Relaxed structures: Hg0.25Cd0.6875Mg0.0625Te/InSb on MgTe(110)

Each layer is strained to the substrate's lattice, and an alloy is one quasirandom cell.

Bulk Hg0.25Cd0.6875Mg0.0625Te, strained in its (110) plane (11 Cd, 4 Hg, 1 Mg and 16 Te atoms), relaxed in r2SCAN+rVV10:
32
Lattice="9.1245 0 0 0 12.904 0 0 0 9.3292" pbc="T T T"
Hg 0.01 0.005 1.17
Hg 4.554 0.007 1.17
Te 2.272 4.828 1.164
Te 6.848 4.829 1.164
Hg 4.557 6.477 1.164
Cd 9.121 6.483 1.171
Te 2.282 11.236 1.196
Te 6.843 11.264 1.165
Te 4.566 1.6 3.502
Te 9.117 1.599 3.501
Hg 2.279 3.246 3.5
Cd 6.84 3.25 3.492
Te 0.026 8.069 3.5
Te 4.541 8.073 3.502
Mg 2.281 9.678 3.51
Cd 6.846 9.685 3.5
Cd 0.01 0.01 5.832
Cd 4.554 0.01 5.831
Te 2.282 4.83 5.84
Te 6.844 4.823 5.831
Cd 4.566 6.469 5.821
Cd 9.122 6.471 5.824
Te 2.282 11.253 5.804
Te 6.844 11.28 5.826
Te 0.003 1.594 8.163
Te 4.56 1.595 8.162
Cd 2.283 3.239 8.168
Cd 6.843 3.237 8.167
Te 0.003 8.053 8.16
Te 4.562 8.059 8.152
Cd 2.28 9.706 8.161
Cd 6.846 9.696 8.156

A superlattice of the two layers (22 Cd, 8 Hg, 32 In, 2 Mg, 32 Sb and 32 Te atoms), relaxed in r2SCAN:
128
Lattice="9.1245 0 0 0 12.904 0 0 0 37.2717" pbc="T T T"
Hg 0.011 0.049 1.023
Hg 4.551 0.048 1.015
Hg 4.553 6.554 1.012
Cd 0.001 6.435 1.143
Te 2.3 4.777 1.211
Te 6.821 4.787 1.213
Te 2.281 11.204 1.22
Te 6.843 11.23 1.198
Te 4.57 1.462 3.503
Te 9.112 1.471 3.502
Hg 2.283 3.095 3.517
Cd 6.836 3.114 3.509
Te 0.033 7.972 3.517
Te 4.529 7.962 3.505
Mg 2.286 9.58 3.499
Cd 6.836 9.563 3.496
Te 2.281 4.726 5.833
Te 6.845 4.726 5.825
Cd 0 6.371 5.838
Cd 4.564 6.368 5.827
Te 2.281 11.148 5.794
Te 6.845 11.171 5.821
Cd 0.009 12.808 5.843
Cd 4.555 12.804 5.846
Te 0.002 1.495 8.169
Te 4.562 1.495 8.169
Cd 2.282 3.139 8.161
Cd 6.843 3.141 8.16
Te 0.003 7.951 8.172
Te 4.561 7.957 8.159
Cd 2.28 9.604 8.15
Cd 6.846 9.594 8.151
Te 2.272 4.728 10.488
Te 6.847 4.733 10.489
Hg 4.556 6.382 10.504
Cd 9.122 6.384 10.513
Te 2.282 11.141 10.513
Te 6.843 11.164 10.491
Hg 0.008 12.813 10.507
Hg 4.555 12.815 10.507
Te 4.565 1.497 12.844
Te 9.116 1.496 12.843
Hg 2.278 3.145 12.816
Cd 6.839 3.148 12.809
Te 0.032 7.975 12.841
Te 4.533 7.979 12.844
Mg 2.28 9.589 12.813
Cd 6.845 9.582 12.817
Te 6.844 4.722 15.147
Te 2.282 11.135 15.116
Te 2.282 4.721 15.164
Cd 0 6.359 15.155
Cd 4.563 6.36 15.152
Te 6.844 11.162 15.154
Cd 0.01 12.79 15.159
Cd 4.553 12.791 15.159
Te 0.002 1.53 17.477
Te 4.562 1.53 17.477
Cd 6.844 3.218 17.546
Te 0.002 7.989 17.485
Te 4.563 7.988 17.485
Cd 2.283 9.677 17.545
Cd 2.282 3.216 17.557
Cd 6.844 9.672 17.558
Sb 2.282 4.865 19.789
Sb 6.844 4.862 19.783
Sb 2.282 11.319 19.782
Sb 6.844 11.319 19.789
In 0.001 0.019 19.909
In 4.563 0.019 19.909
In -0.001 6.468 19.909
In 4.564 6.468 19.909
In 2.282 3.353 22.148
In 6.844 3.353 22.145
Sb 4.563 8.165 22.15
In 2.282 9.803 22.141
In 6.844 9.805 22.146
Sb 0.001 1.714 22.151
Sb 4.563 1.714 22.151
Sb 0 8.165 22.151
In 0.001 0.109 24.467
In 4.562 0.109 24.467
Sb 2.281 4.926 24.485
Sb 6.844 4.925 24.484
In 0 6.562 24.469
In 4.563 6.561 24.467
Sb 2.281 11.375 24.481
Sb 6.844 11.377 24.484
Sb 0.001 1.699 26.795
Sb 4.562 1.7 26.796
In 2.281 3.334 26.81
In 6.844 3.334 26.81
Sb 0 8.152 26.799
Sb 4.563 8.153 26.795
In 2.281 9.787 26.809
In 6.844 9.787 26.81
In 0.001 0.106 29.118
In 4.562 0.108 29.12
Sb 2.282 4.926 29.137
Sb 6.843 4.926 29.138
In 0 6.561 29.124
In 4.562 6.562 29.118
Sb 2.282 11.376 29.14
Sb 6.843 11.377 29.137
Sb 0 1.702 31.44
Sb 4.562 1.699 31.446
Sb 4.563 8.153 31.443
In 2.282 3.336 31.466
In 6.843 3.336 31.468
Sb -0.001 8.152 31.451
In 2.28 9.787 31.471
In 6.844 9.788 31.467
In -0.001 0.12 33.766
In 4.563 0.112 33.772
Sb 2.274 4.941 33.786
Sb 6.85 4.936 33.792
In 4.564 6.563 33.767
In 9.123 6.59 33.792
Sb 2.278 11.386 33.797
Sb 6.847 11.384 33.793
Sb 0.003 1.673 36.105
Sb 4.56 1.677 36.102
In 2.28 3.289 36.065
In 6.845 3.284 36.072
Sb 4.564 8.15 36.079
In 2.249 9.72 36.066
In 6.876 9.722 36.065
Sb 0 8.074 36.168
